Relaxed surfaces of Al4C3 (R-3m)

Miller indices refer to the conventional cell with roughly a = 3.3 Å, c = 24.9 Å. A slab's termination, or an adsorbate's site, needn't be the most stable one. Unless it was free, the lattice is the bulk crystal's, which may come from another functional.

A (10-11) slab (16 Al and 12 C atoms), relaxed in r2SCAN:
28
Lattice="3.3371 0 0 -1.6685 8.3715 0 0 0 24.2174" pbc="T T F"
C 0 5.455 7.17
Al 0 7.332 7.215
Al 0 3.537 7.454
C 1.668 8.309 7.966
Al 1.669 5.375 8.162
C 1.668 3.01 8.262
Al 1.668 1.107 8.621
Al 1.668 7.627 9.908
C 1.669 5.708 10.1
Al 1.668 3.602 10.22
C 1.669 0.351 10.707
Al 0 5.484 11.087
C 0 3.334 11.226
Al 0 1.429 11.515
Al 0 7.94 12.702
C 0 6.036 12.992
Al 0 3.885 13.13
C 0 0.647 13.511
Al 1.669 5.767 13.997
C 1.668 3.661 14.117
Al 1.669 1.742 14.309
Al 1.669 8.263 15.596
C 1.669 6.359 15.955
Al 1.668 3.994 16.056
C 1.669 1.06 16.252
Al 0 5.833 16.763
Al 0 2.037 17.003
C 0 3.914 17.047

A (0001) slab (8 Al and 6 C atoms), relaxed in r2SCAN:
14
Lattice="3.3371 0 0 -1.6685 2.89 0 0 0 28.7283" pbc="T T F"
Al 0 0 7.051
C 1.669 0.963 7.272
Al 1.669 0.963 9.209
C 0 0 10.21
Al 0 1.927 11.201
C 0 1.927 13.115
Al 0 0 13.451
Al 0 1.927 15.277
C 0 0 15.613
Al 0 0 17.527
C 0 1.927 18.518
Al 1.669 0.963 19.519
C 1.669 0.963 21.457
Al 0 1.927 21.677

A (01-15) slab (20 Al and 15 C atoms), relaxed in r2SCAN:
35
Lattice="3.3371 0 0 1.6685 9.6101 0 0 0 26.2609" pbc="T T F"
Al 1.668 5.375 7.372
Al 3.337 8.218 7.477
C 1.669 7.232 7.675
C 1.669 0.319 8.323
C 1.668 3.893 8.454
Al 1.669 2.072 9.105
Al 1.669 9.525 9.194
Al 3.337 4.236 9.497
Al 1.668 6.752 9.774
C 3.337 5.969 10.423
C 3.337 2.289 10.601
C 1.669 8.531 10.864
Al 3.337 7.76 11.564
Al 3.337 0.568 11.845
Al 1.668 2.732 11.857
Al 3.337 5.208 12.236
C 1.668 4.39 12.859
C 1.669 0.919 13.13
C 3.337 7.058 13.402
Al 1.669 6.241 14.025
Al 3.337 1.27 14.416
Al 3.337 8.717 14.404
Al 1.668 3.689 14.697
C 3.337 2.918 15.397
C 1.669 9.16 15.66
C 1.669 5.48 15.838
Al 3.337 4.696 16.487
Al 1.669 7.213 16.764
Al 3.337 1.924 17.067
Al 3.337 9.377 17.156
C 3.337 7.555 17.807
C 1.668 1.52 17.938
C 3.337 4.217 18.586
Al 1.668 3.231 18.784
Al 3.337 6.074 18.889

A (1 2 -3 11) slab (44 Al and 33 C atoms), relaxed in r2SCAN:
77
Lattice="8.829 0 0 -3.1532 9.2301 0 0 0 26.1788" pbc="T T F"
Al 3.691 6.641 7.419
C 3.257 8.429 7.756
Al 1.346 8.914 7.752
Al 0.232 5.879 8.283
C 4.555 1.513 8.425
C 4.012 5.072 8.389
C 0 7.727 8.462
Al 6.389 0.985 8.685
Al -1.727 8.533 8.794
Al 4.632 3.322 9.058
Al 5.618 5.66 9.336
C 0.737 4.546 9.423
C 1.356 1.077 9.499
Al 3.872 7.961 9.668
C 5.775 7.504 9.757
Al 3.254 1.126 9.871
Al 2.592 5.194 9.889
Al 1.205 2.841 10.218
C 6.249 4.03 10.256
C 7.022 0.648 10.482
Al 0.646 7.495 10.534
C 2.546 7.009 10.723
Al 0.1 0.278 10.765
Al -0.674 4.761 10.835
C 3.15 3.424 11.096
Al 6.934 2.404 11.304
C 3.818 0.159 11.483
Al 6.333 7.015 11.614
C -0.624 6.527 11.698
Al 2.557 8.936 11.694
Al 4.988 4.238 11.857
C -0.026 3.044 12.099
Al 3.809 1.874 12.41
Al 3.153 6.477 12.501
C -2.509 8.918 12.547
C 5.032 6 12.694
Al -0.604 8.448 12.695
Al 1.867 3.764 12.768
C 5.676 2.595 13.089
Al 0.655 1.425 13.41
Al -0.027 5.971 13.483
C 3.166 8.42 13.485
C 1.879 5.502 13.632
Al 5.045 7.942 13.678
Al 7.543 3.315 13.769
C 2.548 2.145 14.08
Al 6.364 0.951 14.322
Al 5.641 5.483 14.485
C -0.006 7.892 14.481
Al 1.865 7.404 14.565
C -1.295 5.03 14.696
Al 4.417 2.785 14.875
C 8.201 1.765 15.082
Al 3.197 0.428 15.343
Al 2.422 4.911 15.414
C 5.652 7.41 15.455
Al -1.276 6.924 15.645
C 4.33 4.541 15.697
C 5.102 1.16 15.922
Al 1.317 2.348 15.961
Al -0.731 4.064 16.308
Al 5.606 9.225 16.289
C 2.423 6.916 16.422
Al 4.326 6.458 16.511
C 1.167 4.112 16.68
C 1.785 0.643 16.756
Al 2.58 8.76 16.843
Al 6.72 1.867 17.12
Al 1.097 5.886 17.385
Al 4.963 4.204 17.494
C -0.631 6.692 17.717
C 7.339 0.117 17.79
C 6.796 3.676 17.753
Al -0.863 8.54 17.896
Al 6.853 5.505 18.427
C 4.942 5.991 18.423
Al 4.507 7.778 18.76

A (11-26) slab (28 Al and 21 C atoms), relaxed in r2SCAN:
49
Lattice="5.7799 0 0 1.9266 8.9605 0 0 0 25.5675" pbc="T T F"
Al 4.447 7.389 7.324
C 2.046 0.223 7.598
Al 0.14 0.584 7.877
C 5.029 5.924 8.335
Al 2.017 2.091 8.407
C 5.91 2.463 8.433
Al 6.741 6.679 8.915
Al 5.867 4.276 9.085
C 6.821 8.566 9.178
Al 4.898 8.896 9.419
C 1.897 5.22 9.832
Al 4.932 1.703 9.989
Al 3.836 6.094 9.994
C 2.982 1.933 10.079
Al 2.894 3.743 10.843
C 3.879 7.93 10.765
Al 1.978 8.285 10.94
C 4.8 4.568 11.247
Al 1.961 1.01 11.575
Al 6.705 5.493 11.611
C 5.809 1.302 11.688
C 6.735 7.308 12.318
Al 5.783 3.092 12.432
Al 4.815 7.613 12.442
C 1.927 3.989 12.784
Al 4.818 0.366 13.126
Al 3.851 4.886 13.135
C 2.898 0.671 13.249
C 3.825 6.677 13.879
Al 2.928 2.486 13.956
Al 1.892 6.969 13.993
C 4.833 3.41 14.32
Al 3.802 8.655 14.628
Al 0.959 4.236 14.725
C 5.754 0.049 14.802
C 6.652 6.046 15.489
Al 5.797 1.884 15.573
Al 4.702 6.276 15.578
C 1.956 2.758 15.735
Al 6.662 8.043 16.149
C 4.739 8.374 16.39
Al 3.766 3.703 16.482
Al 2.892 1.3 16.653
C 3.723 5.516 17.135
C 4.605 2.054 17.233
Al 1.837 5.887 17.161
Al 3.713 7.395 17.69
C 1.807 7.756 17.97
Al 5.187 0.589 18.243

A (11-20) slab (28 Al and 21 C atoms), relaxed in r2SCAN:
49
Lattice="5.7799 0 0 1.9266 8.3159 0 0 0 23.9312" pbc="T T F"
C 1.883 2.924 6.863
C 5.824 5.392 6.863
Al 5.772 3.403 6.955
Al 1.934 4.913 6.955
Al 1.642 1.047 7.135
Al 6.065 7.269 7.135
C 0 0 7.238
C 2.89 0 8.629
Al 4.82 1.013 8.641
C 4.797 2.942 8.571
Al 2.874 3.213 8.594
Al 4.832 5.102 8.594
C 2.91 5.374 8.571
Al 2.886 7.303 8.641
Al 1.906 0.973 10.318
C 1.919 2.9 10.283
Al 5.77 3.265 10.277
Al 1.937 5.051 10.277
C 5.787 5.416 10.283
Al 5.801 7.343 10.318
C 0 0 10.358
C 2.89 0 11.966
Al 4.848 0.99 11.966
C 4.816 2.918 11.966
Al 2.885 3.239 11.966
Al 4.822 5.077 11.966
C 2.89 5.398 11.966
Al 2.858 7.326 11.966
C 0 0 13.573
Al 1.906 0.973 13.613
C 1.919 2.9 13.648
C 5.787 5.416 13.648
Al 5.801 7.343 13.613
Al 5.77 3.265 13.654
Al 1.937 5.051 13.654
C 2.89 0 15.302
Al 4.82 1.013 15.29
Al 2.874 3.213 15.337
Al 4.832 5.102 15.337
Al 2.886 7.303 15.29
C 4.797 2.942 15.36
C 2.91 5.374 15.36
C 0 0 16.693
Al 1.642 1.047 16.796
Al 6.065 7.269 16.796
Al 5.772 3.403 16.976
Al 1.934 4.913 16.976
C 1.883 2.924 17.068
C 5.824 5.392 17.068
